Relaxed structures from a DFT study of an O vacancy near the interface of amorphous Al2O3 on amorphous InGa3Zn2O8

They can include metastable forms and reference structures, such as a clean host or a free molecule. Learned potentials proposed many of the starting structures, and made any amorphous part.

A periodic cell (Al52Ga30In10O157Zn20), relaxed in r2SCAN:
269
Lattice="11 0 0 0 11 0 0 0 25.3497" pbc="T T T"
Ga 8.373 3.938 0.246
O 7.903 9.403 0.187
O 0.308 9.922 0.276
In 2.518 3.912 0.47
O 5.58 7.185 0.59
Zn 7.626 0.362 0.746
Zn 3.637 0.674 0.728
Ga 9.609 9.109 0.928
Ga 5.548 5.24 0.963
Ga 3.472 7.364 0.991
O 3.695 5.484 1.139
O 8.975 5.503 1.107
O 5.833 3.219 1.209
O 1.552 7.748 1.178
In 0.024 6.211 1.29
O 8.992 2.847 1.604
O 3.03 2.293 1.675
Zn 10.929 2.858 1.746
O 3.322 10.056 1.691
O 0.374 0.983 1.796
Zn 1.457 9.727 1.917
O 9.005 10.578 2.11
O 6.282 0.372 2.165
O 0.842 4.448 2.292
O 9.872 7.814 2.31
Ga 6.046 2.112 2.631
Zn 8.305 6.415 2.741
O 6.021 5.539 2.779
O 3.966 7.803 2.768
O 7.247 8.03 2.973
Ga 10.279 0.377 3.208
Zn 8.73 3.67 3.306
Ga 5.648 7.305 3.372
Ga 3.873 9.841 3.424
Ga 2.84 2.022 3.461
In 7.301 10.028 3.458
O 0.388 9.829 3.595
O 0.944 6.716 3.78
O 7.291 2.481 3.931
O 4.654 2.558 3.861
Zn 4.791 4.599 3.907
Ga 10.709 8.073 3.953
O 2.885 0.332 4.077
Ga 1.28 4.812 4.058
O 9.997 1.928 4.247
O 8.72 5.275 4.282
Zn 2.778 7.144 4.295
O 5.442 9.742 4.364
O 1.762 2.959 4.565
O 3.11 5.239 4.661
O 8.718 10.72 4.87
O 2.983 8.907 5.007
Zn 1.64 10.345 5.109
Ga 8.301 1.552 5.213
O 5.225 7.217 5.18
Ga 5.466 2.463 5.579
O 5.885 4.274 5.613
O 10.006 7.993 5.609
O 0.501 4.726 5.782
Zn 10.677 2.943 5.853
Ga 4.661 8.856 5.962
O 6.638 1.138 6.074
In 7.8 5.028 6.192
Zn 4.79 5.862 6.42
O 8.73 2.898 6.504
In 2.424 3.896 6.523
Zn 10.725 6.336 6.58
O 4.007 2.439 6.724
In 9.086 9.575 6.661
O 0.566 10.313 6.654
O 4.527 10.461 6.961
O 7.032 9.155 7.119
O 0.926 2.492 7.405
O 1.343 7.056 7.398
Ga 6.312 10.828 7.383
O 9.175 5.765 7.506
Zn 1.528 0.639 7.645
O 6.31 5.996 7.661
O 4.204 8.041 7.741
Ga 0.859 8.751 7.712
O 3.63 5.098 7.766
O 8.732 0.238 8.079
Ga 4.392 1.923 8.443
O 10.117 8.838 8.403
In 7.984 2.252 8.481
Ga 3.836 9.788 8.624
O 6.08 1.188 8.687
Zn 2.856 6.734 8.673
In 6.154 7.838 8.726
O 3.088 0.728 8.851
O 2.027 9.461 8.896
Ga 5.4 4.831 8.951
Ga 0.315 2.715 9.159
O 7.077 4.007 9.165
Zn 8.724 5.122 9.238
O 9.625 3.258 9.572
O 5.447 9.709 9.597
O 0.175 0.879 9.684
O 4.438 3.284 9.676
Ga 9.493 7.931 9.843
Ga 9.512 10.966 9.78
O 1.508 3.923 9.888
O 4.832 6.316 9.964
O 7.737 7.481 9.985
Zn 1.816 10.995 10.271
Zn 6.273 0.231 10.526
O 9.939 6.254 10.451
O 8.157 1.036 10.606
O 2.047 6.932 10.576
Ga 3.012 3.312 10.816
O 9.804 9.483 10.947
In 0.675 5.426 11.15
O 2.915 9.822 11.303
O 2.376 1.69 11.495
In 9.124 2.667 11.647
Zn 7.854 6.406 11.634
Ga 4.399 6.342 11.746
Ga 2.144 8.293 11.824
O 8.091 4.517 12.049
O 3.423 4.684 12.022
O 5.273 0.961 12.051
O 10.856 3.667 12.288
Zn 3.603 0.15 12.48
O 6.057 6.837 12.451
O 10.235 1.113 12.798
Ga 1.049 1.429 12.799
Ga 9.836 9.102 12.764
O 3.479 7.515 12.928
O 8.483 7.835 13.001
O 0.611 8.357 12.989
O 0.889 5.714 13.27
Ga 6.109 1.786 13.4
Al 7.342 4.162 13.543
Ga 6.712 8.247 13.491
O 5.684 3.597 13.554
O 1.933 10.99 13.575
O 7.944 2.331 13.687
Zn 3.814 4.012 13.745
Al 0.586 4.103 13.826
O 6.561 10.041 13.788
O 1.669 2.725 13.953
Al 0.768 7.115 14.266
O 9.692 10.059 14.351
Ga 9.347 0.981 14.487
O 7.465 5.522 14.682
Al 3.766 7.549 14.713
O 4.178 5.721 14.96
O 5.781 7.603 15.091
O 5.525 1.351 15.161
O 10.319 7.25 15.244
O 3.419 9.303 15.158
Al 2.021 10.453 15.224
O 2.135 6.941 15.332
Al 6.476 10.82 15.33
O 10.428 2.218 15.553
O 3.336 3.457 15.643
O 0.961 4.385 15.621
Al 5.851 5.793 15.583
Al 8.724 6.496 15.643
Al 1.642 2.61 15.798
Al 9.947 8.985 15.763
O 8.083 0.365 15.902
Al 2.606 5.254 15.865
O 2.23 0.978 16.112
O 8.297 8.225 16.076
O 0.631 9.649 16.09
Al 4.839 2.681 16.216
O 5.838 4.143 16.447
O 5.789 9.787 16.543
Al 9.668 3.373 16.632
O 9.034 5.02 16.619
Al 6.615 8.199 16.771
Al 4.13 9.33 16.806
O 8.011 2.772 17.042
O 6.855 6.331 17.103
O 4.27 7.636 17.157
Al 7.353 4.419 17.331
Al 7.991 1.093 17.535
O 2.732 5.335 17.621
O 2.903 10.171 17.622
O 4.373 1.918 17.707
O 1.55 2.679 17.775
Al 1.157 9.582 17.843
Al 2.739 0.988 17.957
Al 3.04 6.995 18.217
O 1.536 7.893 18.237
O 10.204 3.366 18.312
O 10.38 9.072 18.329
O 6.591 0.51 18.387
O 9.49 0.769 18.438
Al 1.491 4.38 18.479
O 6.985 8.48 18.498
O 1.013 0.261 18.612
O 0.241 5.605 18.59
Al 0.011 1.816 18.66
Al 7.397 6.783 18.935
O 7.663 4.758 19.045
O 9.152 6.766 19.032
Al 10.902 7.365 18.985
Al 9.596 4.972 19.096
Al 5.224 1.479 19.256
Al 9.606 10.25 19.412
Al 6.477 9.946 19.531
O 4.769 9.31 19.593
O 3.462 0.88 19.707
O 3.587 6.764 19.854
O 6.093 2.855 20.137
O 6.082 6.386 20.067
O 2.076 4.257 20.171
O 0.617 1.942 20.316
O 8.11 10.156 20.255
Al 1.139 0.174 20.527
Al 6.239 4.647 20.555
Al 5.026 7.8 20.621
O 2.163 9.706 20.571
O 5.783 0.408 20.671
O 0.328 7.403 20.707
Al 3.867 10.38 20.727
O 9.937 4.663 20.781
O 10.564 10.411 20.841
Al 3.107 5.511 20.963
Al 1.465 3.034 21.342
O 4.516 4.549 21.414
O 6.423 8.68 21.386
Al 6.696 1.748 21.515
Al 1.833 8.159 21.572
Al 0.202 5.801 21.673
O 3.73 8.312 21.861
Al 7.761 9.618 21.915
O 8.368 2.351 21.964
O 7.297 4.88 22.03
O 1.968 6.29 22.041
Al 8.947 4.184 22.191
O 1.169 0.422 22.309
O 2.837 2.435 22.3
O 0.618 4.033 22.471
O 4.021 10.921 22.514
Al 10.753 10.223 22.646
Al 4.273 3.368 22.71
O 9.228 9.07 22.734
O 7.228 0.145 22.836
O 9.89 6.024 22.841
O 5.75 2.428 22.863
O 0.93 8.851 23.046
Al 2.625 0.825 23.111
O 5.115 6.454 23.204
Al 6.662 5.795 23.432
Al 8.594 1.441 23.5
Al 4.318 7.952 23.474
Al 5.497 10.852 23.537
Al 9.352 7.489 23.585
O 10.07 0.516 23.889
O 9.351 3.695 23.94
O 7.661 7.148 24.006
Al 0.11 3.984 24.13
O 5.54 9.162 24.062
O 4.147 3.518 24.451
O 2.994 8.043 24.615
O 2.187 0.567 24.749
Al 5.788 2.606 24.803
O 6.71 4.613 24.804
Al 1.161 8.411 24.8
O 5.179 0.885 24.913
O 7.596 1.934 24.88
O 0.983 5.202 25.018
O 10.375 7.731 25
O 0.593 2.612 25.118
Al 6.689 8.233 25.064
Al 0.485 0.774 25.289

A periodic cell (Al52Ga30In10O157Zn20, charge +2), relaxed in r2SCAN:
269
Lattice="11 0 0 0 11 0 0 0 25.3497" pbc="T T T"
Ga 8.376 3.915 0.247
O 7.891 9.4 0.223
O 0.303 9.922 0.289
In 2.532 3.918 0.454
Zn 7.589 0.353 0.734
Zn 3.638 0.688 0.714
O 5.605 7.195 0.664
Ga 9.607 9.111 0.93
Ga 5.559 5.244 0.971
Ga 3.469 7.357 1.004
O 5.835 3.218 1.223
O 3.703 5.481 1.171
O 8.97 5.476 1.153
O 1.545 7.744 1.2
In 0.009 6.21 1.269
O 8.992 2.834 1.631
O 3.027 2.307 1.682
Zn 10.933 2.883 1.713
O 3.323 10.091 1.718
O 0.384 1.006 1.786
Zn 1.467 9.72 1.905
O 8.999 10.575 2.139
O 6.281 0.375 2.19
O 0.816 4.469 2.319
O 9.874 7.813 2.319
Ga 6.048 2.116 2.64
O 6.027 5.528 2.802
Zn 8.314 6.416 2.76
O 3.962 7.82 2.783
O 7.266 8.014 3.065
Ga 10.298 0.398 3.169
Zn 8.693 3.694 3.29
Ga 5.644 7.296 3.359
Ga 3.884 9.865 3.438
Ga 2.836 2.03 3.459
In 7.298 10.024 3.458
O 0.39 9.849 3.594
O 0.946 6.726 3.844
O 4.653 2.571 3.874
Zn 4.777 4.604 3.904
Ga 10.72 8.093 3.944
O 7.278 2.482 3.968
O 2.91 0.357 4.112
Ga 1.272 4.824 4.07
O 10.003 1.875 4.293
O 8.722 5.262 4.317
Zn 2.787 7.15 4.294
O 5.441 9.769 4.401
O 1.76 2.958 4.581
O 3.109 5.233 4.691
O 8.645 10.706 4.931
O 2.966 8.915 5.022
Zn 1.638 10.371 5.091
Ga 8.306 1.547 5.228
O 5.203 7.221 5.179
Ga 5.472 2.476 5.577
O 5.881 4.285 5.638
O 10.032 8.015 5.612
Zn 10.69 2.934 5.844
O 0.506 4.716 5.805
Ga 4.63 8.848 5.962
O 6.648 1.187 6.149
In 7.792 5.01 6.205
Zn 4.776 5.879 6.425
O 8.749 2.889 6.531
In 2.433 3.886 6.513
Zn 10.725 6.342 6.552
O 4.022 2.441 6.743
In 9.082 9.566 6.661
O 0.603 10.326 6.656
O 4.514 10.436 6.989
O 7.049 9.163 7.185
O 0.928 2.503 7.431
O 1.345 7.04 7.403
Ga 6.288 10.818 7.366
O 9.168 5.791 7.5
Zn 1.509 0.648 7.679
O 6.3 6 7.674
Ga 0.902 8.753 7.667
O 3.626 5.087 7.774
O 4.202 8.016 7.763
O 8.802 0.231 8.067
O 10.157 8.822 8.351
Ga 4.392 1.895 8.452
In 7.969 2.188 8.48
O 6.062 1.134 8.716
Zn 2.822 6.706 8.694
In 6.156 7.829 8.745
Ga 3.834 9.756 8.653
O 3.082 0.708 8.857
Ga 5.387 4.816 8.924
O 2.03 9.416 8.919
O 7.061 3.965 9.094
Ga 0.29 2.716 9.178
Zn 8.74 5.05 9.186
O 0.197 0.865 9.641
O 9.592 3.225 9.592
O 4.429 3.277 9.674
O 5.42 9.659 9.663
Ga 9.55 7.9 9.759
Ga 9.537 10.962 9.781
O 1.473 3.935 9.883
O 4.838 6.286 9.982
O 7.79 7.468 9.951
Zn 1.817 10.981 10.288
O 9.998 6.225 10.436
O 8.149 1.008 10.535
Zn 6.242 0.206 10.571
O 2.025 6.837 10.649
Ga 2.979 3.294 10.781
O 9.834 9.447 10.893
In 0.669 5.317 11.317
O 2.874 9.796 11.329
O 2.376 1.688 11.461
Zn 8.222 6.414 11.546
In 9.048 2.625 11.704
Ga 4.321 6.261 11.724
Ga 2.124 8.257 11.838
O 5.222 0.986 12.045
O 3.283 4.664 12.029
O 8.086 4.538 12.063
O 10.928 3.419 12.257
Zn 3.582 0.145 12.498
O 6.067 6.474 12.546
O 10.28 0.942 12.667
Ga 9.851 9.109 12.724
Ga 1.026 1.513 12.756
O 3.539 7.511 12.873
O 8.468 7.827 12.912
O 0.565 8.233 12.961
Al 6.835 4.95 13.178
Ga 6.103 1.908 13.328
O 7.912 1.873 13.377
O 5.638 3.694 13.42
O 0.367 5.538 13.43
O 1.905 0.032 13.538
Ga 6.743 8.148 13.559
Zn 3.713 3.939 13.738
O 6.538 9.945 13.732
O 1.689 2.745 13.992
Al 0.274 3.857 14.024
Ga 9.234 0.91 14.281
Al 0.594 7.017 14.295
O 9.656 10.016 14.308
O 7.367 5.679 14.708
Al 3.722 7.545 14.67
O 10.15 2.645 15.047
O 4.153 5.729 14.963
O 5.569 1.401 15.089
O 5.692 7.637 15.075
O 3.34 9.29 15.114
O 2.072 6.89 15.2
Al 1.964 10.472 15.175
Al 6.485 10.827 15.233
O 10.233 7.294 15.35
O 3.442 3.456 15.641
O 1.019 4.32 15.742
Al 5.782 5.849 15.697
Al 8.617 6.554 15.744
Al 1.851 2.649 15.839
Al 9.888 9.037 15.809
O 8.102 0.356 15.855
Al 2.592 5.276 15.864
O 8.197 8.317 16.04
O 2.22 0.968 16.101
O 0.585 9.709 16.068
Al 4.927 2.672 16.225
Al 9.613 3.426 16.532
O 5.833 4.183 16.493
O 5.744 9.857 16.485
O 8.968 5.055 16.649
Al 4.094 9.363 16.735
Al 6.551 8.276 16.794
O 7.999 2.762 17.015
O 6.846 6.406 17.122
O 4.275 7.674 17.142
Al 7.347 4.402 17.361
Al 7.995 1.079 17.498
O 2.751 5.375 17.611
O 2.9 10.174 17.619
O 4.403 1.895 17.685
O 1.622 2.66 17.788
Al 1.144 9.603 17.812
Al 2.753 0.983 17.973
O 10.239 3.356 18.189
Al 3.046 7.034 18.222
O 1.527 7.912 18.191
O 10.352 9.085 18.273
O 6.606 0.523 18.382
O 9.5 0.769 18.399
Al 1.494 4.393 18.438
O 6.974 8.535 18.503
O 1.015 0.263 18.611
Al 0.02 1.822 18.65
O 0.236 5.612 18.558
Al 7.393 6.832 18.941
Al 10.901 7.374 18.949
O 9.147 6.785 18.99
O 7.661 4.769 19.053
Al 9.592 4.983 19.051
Al 5.237 1.498 19.256
Al 9.599 10.252 19.398
Al 6.479 9.994 19.532
O 4.783 9.336 19.626
O 3.477 0.899 19.706
O 3.586 6.795 19.852
O 6.087 2.884 20.135
O 2.069 4.274 20.145
O 6.085 6.414 20.068
O 0.606 1.95 20.307
O 8.111 10.159 20.263
Al 1.131 0.177 20.524
Al 6.242 4.675 20.559
Al 5.03 7.826 20.639
O 2.174 9.72 20.581
O 5.804 0.439 20.675
O 9.933 4.664 20.739
O 0.335 7.418 20.671
Al 3.867 10.408 20.732
O 10.565 10.4 20.826
Al 3.099 5.526 20.944
Al 1.462 3.051 21.321
O 4.514 4.582 21.421
O 6.422 8.671 21.443
Al 6.696 1.788 21.514
Al 0.196 5.812 21.632
Al 1.836 8.162 21.566
O 3.728 8.293 21.882
Al 7.763 9.621 21.923
O 8.371 2.362 21.978
O 7.3 4.892 22.035
O 1.954 6.292 22.025
Al 8.962 4.205 22.183
O 1.161 0.428 22.306
O 2.83 2.454 22.295
O 0.596 4.037 22.45
O 4.026 10.935 22.517
Al 10.754 10.22 22.638
Al 4.269 3.389 22.708
O 9.231 9.077 22.742
O 9.885 6.037 22.803
O 7.233 0.142 22.861
O 5.75 2.451 22.869
O 0.93 8.848 23.048
Al 2.62 0.838 23.101
O 5.114 6.443 23.3
Al 6.673 5.793 23.447
Al 8.582 1.417 23.495
Al 4.314 7.949 23.491
Al 5.499 10.846 23.545
Al 9.355 7.49 23.575
O 10.072 0.514 23.896
O 9.355 3.742 23.953
O 7.673 7.143 24.03
Al 0.116 3.994 24.115
O 5.526 9.162 24.095
O 4.147 3.517 24.457
O 2.991 8.042 24.64
O 2.188 0.572 24.744
Al 5.795 2.617 24.801
O 6.714 4.608 24.824
Al 1.159 8.408 24.8
O 5.204 0.887 24.928
O 7.613 1.947 24.891
O 0.993 5.203 25.021
O 10.372 7.724 25.004
O 0.597 2.622 25.112
Al 6.685 8.225 25.072
Al 0.482 0.778 25.27

A periodic cell (Al52Ga30In10O157Zn20, charge +1, net moment 1 μB), relaxed in r2SCAN:
269
Lattice="11 0 0 0 11 0 0 0 25.3497" pbc="T T T"
Ga 8.381 3.925 0.244
O 7.904 9.404 0.206
O 0.312 9.922 0.28
In 2.531 3.918 0.463
O 5.598 7.191 0.626
Zn 7.619 0.363 0.739
Zn 3.645 0.68 0.719
Ga 9.615 9.11 0.926
Ga 5.559 5.243 0.969
Ga 3.477 7.363 0.999
O 8.982 5.486 1.131
O 5.839 3.22 1.216
O 3.705 5.485 1.158
O 1.554 7.748 1.189
In 0.025 6.21 1.276
O 9 2.838 1.615
O 3.037 2.299 1.676
Zn 10.938 2.871 1.725
O 3.334 10.069 1.699
O 0.388 0.994 1.79
Zn 1.471 9.728 1.907
O 9.012 10.578 2.123
O 6.291 0.374 2.175
O 0.842 4.457 2.3
O 9.883 7.814 2.31
Ga 6.056 2.115 2.635
O 6.032 5.532 2.791
Zn 8.32 6.411 2.751
O 3.975 7.811 2.778
O 7.268 8.02 3.014
Ga 10.297 0.389 3.189
Zn 8.723 3.675 3.299
Ga 5.658 7.299 3.367
Ga 3.894 9.846 3.426
Ga 2.85 2.026 3.457
In 7.311 10.025 3.451
O 0.402 9.842 3.594
O 0.959 6.718 3.805
O 7.294 2.478 3.95
O 4.663 2.564 3.868
Zn 4.797 4.601 3.913
Ga 10.731 8.083 3.939
O 2.918 0.342 4.086
Ga 1.289 4.814 4.059
O 10.006 1.903 4.272
O 8.73 5.264 4.299
Zn 2.794 7.144 4.298
O 5.456 9.748 4.381
O 1.772 2.955 4.571
O 3.12 5.234 4.68
O 8.692 10.711 4.897
O 2.99 8.907 5.018
Zn 1.661 10.362 5.094
Ga 8.309 1.546 5.224
O 5.233 7.211 5.181
Ga 5.47 2.462 5.583
O 5.889 4.272 5.632
O 10.037 8 5.601
O 0.511 4.72 5.786
Zn 10.685 2.942 5.851
Ga 4.663 8.844 5.964
O 6.648 1.155 6.111
In 7.806 5.012 6.196
Zn 4.794 5.871 6.431
O 8.742 2.89 6.526
In 2.434 3.891 6.519
Zn 10.739 6.338 6.559
In 9.094 9.56 6.65
O 4.014 2.43 6.736
O 0.622 10.319 6.656
O 4.54 10.434 6.983
O 7.054 9.144 7.155
O 0.924 2.511 7.422
O 1.363 7.035 7.399
Ga 6.321 10.813 7.376
O 9.186 5.779 7.501
Zn 1.513 0.662 7.667
O 6.322 5.984 7.673
Ga 0.919 8.749 7.673
O 3.641 5.084 7.777
O 4.227 8.009 7.752
O 8.771 0.219 8.057
O 10.171 8.823 8.348
Ga 4.392 1.889 8.448
In 7.977 2.204 8.493
Ga 3.853 9.751 8.644
O 6.07 1.143 8.705
Zn 2.846 6.711 8.69
In 6.18 7.82 8.745
O 3.087 0.691 8.851
Ga 5.402 4.81 8.938
O 2.056 9.378 8.935
O 7.071 3.97 9.149
Ga 0.292 2.715 9.176
Zn 8.739 5.067 9.195
O 0.197 0.854 9.623
O 9.6 3.235 9.602
O 4.435 3.266 9.676
O 5.444 9.659 9.652
Ga 9.571 7.896 9.76
Ga 9.532 10.955 9.77
O 1.485 3.927 9.882
O 7.815 7.428 9.946
O 4.854 6.289 9.981
Zn 1.814 10.962 10.275
O 8.153 1.01 10.536
O 10.038 6.23 10.453
Zn 6.252 0.212 10.567
O 2.098 6.824 10.682
Ga 2.987 3.279 10.782
O 9.835 9.442 10.896
In 0.702 5.308 11.322
O 2.882 9.803 11.338
O 2.377 1.676 11.466
Zn 8.274 6.403 11.562
In 9.048 2.627 11.704
Ga 4.277 6.274 11.708
Ga 2.13 8.269 11.853
O 5.227 0.991 12.047
O 3.276 4.654 12.036
O 8.097 4.542 12.096
O 10.94 3.402 12.269
Zn 3.579 0.161 12.496
O 6.041 6.482 12.556
O 10.277 0.933 12.674
Ga 9.847 9.104 12.722
Ga 1.021 1.512 12.752
O 3.537 7.52 12.9
O 8.463 7.819 12.93
O 0.568 8.232 12.972
Al 6.822 4.964 13.176
Ga 6.106 1.913 13.329
O 7.913 1.872 13.389
O 5.639 3.697 13.438
O 0.375 5.527 13.442
O 1.9 0.031 13.547
Ga 6.716 8.134 13.539
Zn 3.712 3.931 13.74
O 6.528 9.932 13.738
O 1.692 2.736 14.005
Al 0.276 3.848 14.029
Ga 9.235 0.904 14.281
Al 0.602 7.011 14.296
O 9.652 10.01 14.312
O 7.361 5.677 14.716
Al 3.721 7.542 14.69
O 4.151 5.726 14.982
O 5.568 1.398 15.096
O 10.155 2.642 15.059
O 5.693 7.634 15.093
O 3.334 9.287 15.135
O 2.07 6.884 15.219
Al 1.96 10.468 15.179
Al 6.481 10.823 15.233
O 10.238 7.289 15.348
O 3.442 3.451 15.653
Al 5.782 5.845 15.705
Al 8.623 6.551 15.729
Al 1.852 2.641 15.843
O 1.019 4.311 15.761
Al 9.888 9.031 15.8
O 8.097 0.349 15.861
Al 2.593 5.268 15.873
O 2.221 0.96 16.114
O 8.207 8.307 16.057
O 0.58 9.706 16.081
Al 4.927 2.667 16.23
Al 9.62 3.431 16.536
O 5.833 4.176 16.504
O 5.743 9.855 16.493
O 8.97 5.06 16.654
Al 4.093 9.362 16.75
Al 6.553 8.273 16.792
O 8.008 2.765 17.023
O 6.838 6.399 17.137
O 4.268 7.673 17.153
Al 7.349 4.404 17.364
Al 7.995 1.078 17.498
O 2.747 5.369 17.623
O 2.9 10.17 17.638
O 4.403 1.889 17.692
O 1.624 2.652 17.799
Al 1.143 9.6 17.823
Al 2.754 0.979 17.981
O 10.249 3.363 18.194
Al 3.042 7.029 18.228
O 1.525 7.909 18.201
O 10.359 9.085 18.299
O 6.61 0.522 18.388
O 9.501 0.773 18.402
Al 1.48 4.39 18.436
O 6.973 8.534 18.504
O 1.012 0.262 18.62
O 0.231 5.619 18.561
Al 0.023 1.823 18.652
Al 7.39 6.833 18.941
O 9.143 6.787 19.009
Al 10.897 7.377 18.96
O 7.664 4.763 19.059
Al 9.591 4.987 19.056
Al 5.239 1.491 19.26
Al 9.603 10.261 19.405
Al 6.48 9.989 19.538
O 4.783 9.333 19.626
O 3.476 0.894 19.716
O 3.586 6.795 19.859
O 6.091 2.878 20.135
O 2.06 4.277 20.146
O 6.085 6.41 20.069
O 0.604 1.951 20.312
O 8.114 10.165 20.264
Al 1.133 0.179 20.529
Al 6.246 4.67 20.556
Al 5.033 7.823 20.642
O 2.167 9.716 20.578
O 5.806 0.434 20.678
O 9.94 4.66 20.741
O 0.336 7.413 20.68
Al 3.862 10.395 20.737
O 10.564 10.41 20.835
Al 3.1 5.521 20.944
Al 1.463 3.051 21.323
O 4.514 4.571 21.411
O 6.43 8.676 21.429
Al 6.702 1.783 21.514
Al 0.202 5.808 21.639
Al 1.838 8.162 21.568
O 3.73 8.312 21.878
Al 7.768 9.625 21.924
O 8.376 2.363 21.97
O 7.303 4.891 22.031
O 1.962 6.293 22.029
Al 8.964 4.206 22.182
O 1.168 0.429 22.308
O 2.832 2.454 22.294
O 0.603 4.039 22.454
O 4.028 10.938 22.517
Al 10.757 10.223 22.644
Al 4.272 3.387 22.706
O 9.236 9.076 22.741
O 9.883 6.033 22.802
O 7.238 0.147 22.856
O 5.754 2.451 22.865
O 0.934 8.851 23.046
Al 2.626 0.841 23.105
O 5.121 6.452 23.248
Al 6.673 5.797 23.439
Al 8.592 1.432 23.495
Al 4.322 7.954 23.485
Al 5.504 10.853 23.542
Al 9.359 7.489 23.575
O 10.075 0.518 23.894
O 9.359 3.728 23.945
O 7.674 7.147 24.021
Al 0.12 3.988 24.119
O 5.536 9.167 24.084
O 4.15 3.523 24.452
O 2.997 8.041 24.629
O 2.193 0.572 24.746
Al 5.796 2.618 24.8
O 6.716 4.613 24.814
Al 1.166 8.408 24.798
O 5.197 0.892 24.919
O 7.612 1.948 24.884
O 0.995 5.203 25.015
O 10.381 7.724 24.997
O 0.6 2.617 25.113
Al 6.693 8.232 25.069
Al 0.489 0.777 25.278
